Relaxed structures from a DFT study of interstitial C near the interface of SiO2 on the polar faces of 4H-SiC

They can include metastable forms and reference structures, such as a clean host or a free molecule. Learned potentials proposed many of the starting structures, and made any amorphous part.

A periodic cell (C183H16O126Si240, charge -1, net moment 1 μB), relaxed in HSE06:
565
Lattice="10.6704 11.089 0 -11.524 11.089 0 -0.8096 0.6209 25.9901" pbc="T T T"
C 4.062 4.627 0.499
C 3.636 15.718 0.512
C 3.17 7.619 0.626
C 2.743 18.71 0.634
C 0.97 5.295 0.722
C -4.94 6.858 0.712
C 6.16 6.856 0.694
C -2.821 9.025 0.709
C 8.277 9.027 0.697
C -3.554 12.127 0.734
C 7.54 12.135 0.731
C -6.587 12.718 0.651
C 4.511 12.718 0.657
C 0.549 16.382 0.725
C 1.888 2.377 0.767
C -1.081 3.049 0.799
C -1.911 6.063 0.815
C 0.186 8.284 0.814
C -5.789 9.813 0.788
C 5.308 9.814 0.778
C -8.778 10.558 0.767
C 2.322 10.555 0.768
C -0.668 11.195 0.775
C 10.426 11.2 0.773
C 1.466 13.464 0.77
C -1.501 14.132 0.794
C -4.481 14.967 0.764
C 6.608 14.976 0.789
C -2.332 17.148 0.795
C -0.241 19.375 0.807
Si 2.75 5.844 1.163
Si -7.896 13.982 1.236
Si 3.204 13.982 1.245
Si 2.328 16.936 1.178
Si -6.22 8.083 1.34
Si 4.879 8.081 1.327
Si -4.06 10.32 1.279
Si 7.038 10.328 1.262
Si -4.92 13.257 1.349
Si -5.777 16.206 1.276
Si 5.311 16.214 1.304
Si -3.661 18.4 1.333
Si 0.609 3.576 1.395
Si -2.358 4.316 1.402
Si -0.223 6.579 1.445
Si -3.241 7.317 1.358
Si 1.899 8.813 1.351
Si -1.113 9.494 1.387
Si -7.061 11.04 1.367
Si 4.038 11.038 1.37
Si -10.063 11.748 1.39
Si 1.037 11.745 1.391
Si 6.173 13.261 1.362
Si 0.186 14.662 1.393
Si -2.78 15.401 1.387
Si -0.648 17.667 1.434
Si 1.47 19.905 1.35
Si -1.541 20.586 1.38
Si -1.886 12.448 1.505
Si 9.207 12.451 1.507
C 2.744 5.833 3.103
C 2.329 16.927 3.126
C -3.219 7.315 3.239
C -6.218 8.069 3.22
C 4.886 8.062 3.206
C 1.909 8.801 3.237
C -4.06 10.306 3.193
C 7.04 10.319 3.17
C -7.061 11.032 3.243
C 4.038 11.031 3.246
C -4.923 13.229 3.23
C 6.169 13.237 3.244
C -7.903 13.982 3.159
C 3.197 13.983 3.168
C -5.783 16.18 3.165
C 5.303 16.196 3.201
C -3.631 18.394 3.205
C 1.48 19.892 3.234
C 0.621 3.605 3.27
C -2.359 4.353 3.271
C -0.219 6.567 3.295
C -1.095 9.516 3.264
C -10.055 11.754 3.265
C 1.045 11.752 3.265
C -1.917 12.47 3.336
C 9.177 12.474 3.339
C 0.197 14.692 3.267
C -2.781 15.437 3.257
C -0.639 17.653 3.283
C -1.523 20.608 3.257
Si 2.344 4.123 3.824
Si 4.45 6.308 3.775
Si -4.504 8.567 3.839
Si 6.622 8.57 3.788
Si -6.21 14.462 3.831
Si 1.918 15.211 3.825
Si -4.08 16.675 3.839
Si 4.024 17.427 3.827
Si 1.076 18.157 3.85
Si 0.211 1.893 3.927
Si -0.65 4.841 3.9
Si -3.657 5.591 3.861
Si 1.502 7.067 3.853
Si -1.513 7.8 3.895
Si -7.49 9.304 3.868
Si 3.611 9.301 3.868
Si 0.621 10.023 3.886
Si -2.37 10.746 3.903
Si 8.725 10.746 3.902
Si -5.35 11.51 3.86
Si 5.747 11.512 3.864
Si -8.338 12.265 3.859
Si 2.759 12.264 3.863
Si -0.213 12.98 3.927
Si -3.222 13.715 3.889
Si 7.872 13.718 3.898
Si 4.885 14.472 3.851
Si -1.074 15.928 3.891
Si -1.931 18.887 3.876
Si 0.192 21.112 3.883
C 4.455 6.283 5.643
C 2.345 4.128 5.736
C -3.654 5.593 5.748
C 1.497 7.072 5.746
C -4.507 8.56 5.735
C 6.645 8.565 5.655
C -5.354 11.493 5.748
C -6.207 14.442 5.722
C 4.886 14.468 5.748
C 1.918 15.216 5.732
C -4.074 16.675 5.729
C 4.031 17.431 5.727
C 1.077 18.161 5.74
C 0.199 1.897 5.798
C -0.653 4.849 5.775
C -1.511 7.805 5.774
C -7.49 9.303 5.758
C 3.621 9.29 5.772
C 0.622 10.03 5.775
C -2.376 10.751 5.779
C 8.717 10.751 5.782
C 5.743 11.503 5.754
C -8.342 12.26 5.758
C 2.755 12.261 5.76
C -0.225 12.984 5.798
C -3.226 13.713 5.766
C 7.869 13.719 5.775
C -1.076 15.935 5.766
C -1.915 18.892 5.75
C 0.193 21.119 5.774
Si 4.942 8.005 6.206
Si -5.787 16.165 6.334
Si -3.629 18.409 6.337
Si 0.644 3.629 6.384
Si -2.368 4.359 6.377
Si 2.779 5.855 6.381
Si -0.212 6.578 6.378
Si -3.232 7.324 6.366
Si -6.213 8.066 6.371
Si 1.905 8.794 6.398
Si -1.089 9.532 6.403
Si -4.083 10.27 6.396
Si 7.001 10.261 6.396
Si -7.062 11.025 6.389
Si 4.039 11.029 6.4
Si -10.044 11.757 6.405
Si 1.055 11.757 6.412
Si -1.945 12.48 6.388
Si 9.15 12.48 6.389
Si -4.935 13.209 6.372
Si 6.157 13.223 6.385
Si -7.909 13.981 6.385
Si 3.184 13.984 6.391
Si 0.216 14.716 6.382
Si -2.791 15.443 6.37
Si 5.304 16.199 6.364
Si 2.341 16.934 6.382
Si -0.628 17.664 6.365
Si 1.48 19.888 6.388
Si -1.516 20.617 6.398
C 5.228 7.712 7.933
C -5.369 5.118 8.244
C -3.239 7.331 8.238
C -2.776 15.43 8.245
C -5.761 16.073 8.208
C -0.595 17.665 8.238
C -3.543 18.391 8.205
C 0.646 3.633 8.258
C -2.366 4.359 8.252
C 2.774 5.879 8.287
C -0.218 6.585 8.253
C -6.214 8.068 8.264
C -9.194 8.806 8.276
C 1.808 8.834 8.272
C -1.124 9.548 8.284
C -4.095 10.269 8.284
C 6.977 10.27 8.294
C -7.071 11.023 8.283
C 3.992 11.127 8.28
C -10.05 11.764 8.291
C 1.041 11.771 8.3
C -1.95 12.476 8.257
C 9.146 12.481 8.258
C -4.935 13.168 8.252
C 6.15 13.224 8.267
C -7.912 13.982 8.283
C 3.172 14.017 8.286
C 0.222 14.721 8.258
C 2.342 16.945 8.276
C -1.523 20.626 8.281
Si -1.938 6.114 8.829
Si -1.476 14.188 8.848
Si -4.509 14.878 8.831
Si 6.567 14.953 8.84
Si -2.296 17.184 8.82
Si -5.173 17.732 8.816
Si -1.057 3.107 8.853
Si 1.056 5.349 8.919
Si -4.936 6.836 8.889
Si -7.913 7.576 8.915
Si 0.141 8.321 8.91
Si -2.82 9.046 8.907
Si -5.798 9.788 8.921
Si -8.772 10.529 8.914
Si 2.32 10.537 8.933
Si -11.766 11.266 8.909
Si -0.672 11.27 8.914
Si -3.648 11.985 8.916
Si 7.445 12.007 8.925
Si -6.643 12.741 8.938
Si 4.432 12.804 8.949
Si -9.614 13.495 8.925
Si 1.479 13.5 8.931
Si -7.477 15.71 8.923
Si 3.606 15.72 8.921
Si 0.647 16.436 8.911
Si -0.231 19.393 8.899
Si -3.244 20.123 8.909
C 4.595 8.361 9.038
Si 2.973 7.615 9.051
Si 5.253 10.014 9.062
C -1.048 3.097 10.711
C -1.944 6.125 10.674
C -1.471 14.182 10.707
C -4.538 14.919 10.679
C 6.552 14.947 10.687
C -2.345 17.207 10.665
C -5.303 17.862 10.703
C 1.034 5.335 10.827
C -4.939 6.838 10.784
C -7.911 7.579 10.818
C 0.157 8.31 10.801
C -2.82 9.05 10.8
C -5.798 9.79 10.823
C -8.776 10.531 10.801
C 2.324 10.527 10.828
C -11.77 11.279 10.798
C -0.675 11.279 10.805
C -3.648 12.006 10.824
C 7.458 12.031 10.834
C -9.62 13.503 10.829
C 1.476 13.506 10.836
C -7.493 15.71 10.83
C 3.606 15.718 10.825
C 0.63 16.435 10.818
C -0.238 19.389 10.787
C -3.244 20.141 10.803
C 3.038 7.537 10.922
C 5.33 9.945 10.932
C -6.649 12.743 10.865
C 4.435 12.78 10.88
Si 4.869 8.09 10.986
Si -2.369 4.359 11.094
Si -2.793 15.444 11.086
Si -5.331 5.102 11.389
Si -0.267 6.567 11.402
Si -3.223 7.304 11.388
Si -9.208 8.808 11.415
Si -1.106 9.553 11.405
Si -4.089 10.283 11.441
Si -10.059 11.771 11.407
Si 1.039 11.771 11.421
Si -4.92 13.25 11.449
Si -5.749 16.183 11.382
Si -0.683 17.652 11.394
Si -3.647 18.384 11.381
Si -1.522 20.635 11.394
Si -1.512 1.435 11.458
Si 0.595 3.623 11.461
Si 2.732 5.831 11.508
Si -6.204 8.068 11.462
Si 1.848 8.813 11.481
Si 7.03 10.313 11.495
Si -7.084 11.005 11.478
Si 4.005 11.047 11.545
Si -1.942 12.519 11.456
Si 6.171 13.264 11.456
Si -7.926 14 11.5
Si 3.164 14.015 11.51
Si 0.172 14.716 11.458
Si 2.334 16.945 11.454
C -2.362 4.343 12.816
C -2.791 15.433 12.809
C -5.286 5.09 13.268
C -0.294 6.538 13.301
C -3.205 7.275 13.282
C -9.225 8.803 13.288
C 1.851 8.815 13.342
C -1.096 9.57 13.274
C -4.09 10.286 13.329
C -10.054 11.773 13.264
C 1.036 11.78 13.282
C -5.711 16.18 13.26
C -0.716 17.627 13.292
C -3.631 18.364 13.274
C -1.512 20.653 13.263
C -1.516 1.46 13.436
C 0.559 3.631 13.416
C 2.774 5.852 13.395
C -6.186 8.062 13.402
C 4.913 8.073 13.423
C 7.032 10.297 13.367
C -7.085 10.986 13.4
C 3.998 11.008 13.449
C -1.953 12.55 13.431
C -4.911 13.272 13.378
C 6.188 13.277 13.387
C 0.128 14.726 13.41
C 2.35 16.959 13.358
C -7.948 14.015 13.461
C 3.144 14.028 13.472
Si -0.909 4.799 13.844
Si -3.464 5.442 13.789
Si -1.509 7.822 13.846
Si -1.341 15.891 13.839
Si -3.897 16.537 13.778
Si -1.941 18.907 13.836
Si -2.747 2.887 13.874
Si -6.549 6.305 13.918
Si 4.561 6.345 13.909
Si 1.413 7.077 13.914
Si -10.487 10.051 13.879
Si 0.602 10.06 13.912
Si -2.382 10.784 13.931
Si 8.73 10.781 13.949
Si -3.179 13.981 13.868
Si 0.985 18.17 13.891
Si 0.219 1.88 13.994
Si -4.442 8.532 13.957
Si 6.623 8.526 13.954
Si -7.55 9.222 14.028
Si 3.572 9.203 14.035
Si -5.364 11.528 13.963
Si 5.737 11.525 13.979
Si -8.369 12.244 13.958
Si 2.719 12.253 13.99
Si -0.217 12.975 13.998
Si -6.182 14.518 13.952
Si 4.914 14.512 13.961
Si 1.809 15.298 14.041
Si 2.242 4.2 14.06
C -2.385 4.415 15.131
C -2.814 15.505 15.124
H 0.829 18.244 15.338
H 1.225 7.126 15.36
O 4.785 6.145 15.548
O -6.313 6.171 15.549
O -1.571 7.951 15.477
O -10.423 10.215 15.524
O -1.975 19.032 15.468
O -4.117 8.565 15.589
O 7.007 8.564 15.59
O -7.777 8.945 15.647
O 0.629 10.245 15.555
O -2.384 10.522 15.563
O 8.766 10.516 15.578
O -5.472 11.538 15.582
O 5.639 11.556 15.597
O -8.576 12.122 15.589
O 2.492 12.161 15.619
O -6.017 14.708 15.586
O 5.079 14.729 15.592
O 0.421 1.657 15.655
O 1.977 4.465 15.681
O 3.289 8.967 15.669
O -0.029 12.772 15.664
O 1.552 15.589 15.658
Si -2.623 9.01 16.122
Si -3.03 20.089 16.119
H -2.404 4.458 16.216
Si -9.998 11.635 16.212
Si 1.073 11.659 16.236
H -2.832 15.546 16.209
Si -6.346 15.997 16.509
Si 4.747 16.013 16.516
H -0.704 1.762 17.084
Si 2.401 5.138 17.099
O 2.444 6.752 17.099
Si -8.031 8.253 17.105
Si 3.063 8.257 17.111
Si -5.321 11.846 17.143
H -1.149 12.86 17.077
Si 1.962 16.235 17.09
O 2.003 17.849 17.089
Si 5.791 11.852 17.155
O -4.093 12.871 17.334
O 7.02 12.88 17.337
O -7.647 15.653 17.409
O 3.441 15.672 17.403
O -5.26 16.353 17.65
O -4.841 5.285 17.655
O -2.36 8.953 17.691
O -6.654 12.557 17.745
O -2.764 20.029 17.689
O -6.576 8.193 17.793
O 4.519 8.204 17.802
O -9.879 11.496 17.815
O 1.207 11.505 17.836
O 4.458 12.565 17.755
O -5.049 10.416 17.866
O 6.064 10.423 17.877
O -1.523 12.642 17.941
O -1.078 1.567 17.953
O -9.023 9.103 18.062
O 2.063 9.095 18.079
O 1.507 4.602 18.339
O 1.071 15.691 18.327
Si -2.93 13.25 18.387
Si 8.181 13.259 18.389
O -2.389 3.792 18.519
O -2.821 14.869 18.521
Si -5.536 9.076 18.637
Si 5.568 9.081 18.639
O -2.159 6.491 18.721
O -2.589 17.571 18.715
Si -2.722 7.998 18.935
Si -9.626 10.326 18.932
Si 1.467 10.324 18.941
Si -3.143 19.081 18.93
O -4.332 8.08 19.043
O -4.752 19.172 19.042
Si -6.986 13.311 19.143
Si 4.114 13.317 19.148
Si -5.236 5.05 19.248
Si -5.663 16.127 19.24
O -8.547 13.693 19.285
O 2.551 13.702 19.273
O -6.059 14.577 19.426
O 5.035 14.59 19.427
Si -2.416 5.084 19.493
Si -2.848 16.167 19.489
Si 1.449 14.809 19.645
Si 1.878 3.717 19.654
H -6.282 5.952 19.72
O 0.06 10.026 19.666
H -6.71 17.03 19.709
O -0.363 21.112 19.655
O -3.353 12.547 19.782
O 7.751 12.56 19.784
O -6.248 9.557 19.991
O 4.859 9.569 19.994
O -3.893 5.241 20.134
O -4.324 16.321 20.132
O 0.519 3.02 20.191
O -8.595 10.664 20.158
O 2.502 10.665 20.164
O 0.092 14.111 20.184
O -2.067 8.608 20.264
O -6.573 12.254 20.284
O 4.517 12.266 20.296
O -2.483 19.686 20.262
O -1.329 4.859 20.66
Si -7.048 10.769 20.668
Si 4.05 10.774 20.67
O -1.757 15.949 20.654
Si -1.015 9.694 20.82
Si -1.437 20.778 20.812
O 2.434 4.656 20.882
O 2.008 15.747 20.874
Si -0.522 3.606 21.296
O -1.853 10.983 21.323
O 9.247 10.979 21.311
Si -2.853 12.258 21.282
Si 8.248 12.256 21.281
Si -0.949 14.697 21.289
O -1.555 2.462 21.742
O -1.985 13.555 21.735
O 1.05 6.697 21.763
O 0.64 17.791 21.76
O -0.25 9.011 22.073
O -0.667 20.1 22.067
Si 1.652 5.247 22.177
O -6.581 10.685 22.218
O 4.515 10.688 22.222
O -4.177 12.03 22.207
O 6.923 12.028 22.205
Si 1.232 16.336 22.174
O 0.409 4.222 22.491
O -0.015 15.314 22.483
Si 0.191 7.633 22.763
Si -0.225 18.723 22.759
Si -5.473 11.527 23.064
Si 5.625 11.531 23.062
O -1.128 6.791 23.221
O -1.538 17.87 23.213
O 2.533 5.498 23.51
O 2.11 16.582 23.51
O -6.295 12.655 23.846
O 4.802 12.659 23.845
O 1.145 7.92 24.045
O 0.723 19.01 24.045
O -2.268 4.46 24.122
O -2.678 15.538 24.117
O -7.408 14.784 24.227
O 3.69 14.786 24.24
O -1.334 2.034 24.337
O -6.022 5.992 24.324
O -7.161 8.182 24.285
O -4.422 8.244 24.301
O 3.934 8.181 24.272
O -8.715 10.115 24.349
O 2.384 10.114 24.344
O -4.928 10.646 24.291
O 6.169 10.651 24.29
O -11.095 11.249 24.348
O -1.752 13.113 24.332
O -6.448 17.08 24.311
O -4.846 19.336 24.288
O -2.81 21.47 24.347
O -2.384 10.372 24.356
O 0.004 11.239 24.35
O -8.894 12.668 24.377
O 2.205 12.667 24.382
Si -1.509 5.874 24.488
Si -1.918 16.953 24.48
Si -7.843 16.259 24.607
Si 3.253 16.26 24.617
Si -5.78 7.512 24.837
Si 5.318 7.513 24.821
Si -8.656 8.561 24.777
Si 2.44 8.56 24.77
Si -3.782 9.671 24.846
Si 7.318 9.674 24.837
Si -7.443 13.291 24.758
Si 3.656 13.29 24.764
Si -9.596 11.321 24.917
Si 1.504 11.318 24.919
Si -1.459 11.621 24.905
Si 9.635 11.63 24.903
Si -2.296 3.123 25.067
Si -2.713 14.201 25.063
O -0.103 5.66 25.304
O -4.06 13.218 25.349
O -0.513 16.745 25.303
O -2.544 6.759 25.373
O 7.022 13.239 25.35
O -2.957 17.842 25.354
H 0.991 3.007 25.664
H -0.643 8.86 25.71
H -6.629 10.444 25.686
H 4.461 10.45 25.677
H 0.575 14.093 25.666
H -5.251 15.565 25.661
H 5.83 15.584 25.686
H -1.069 19.954 25.703
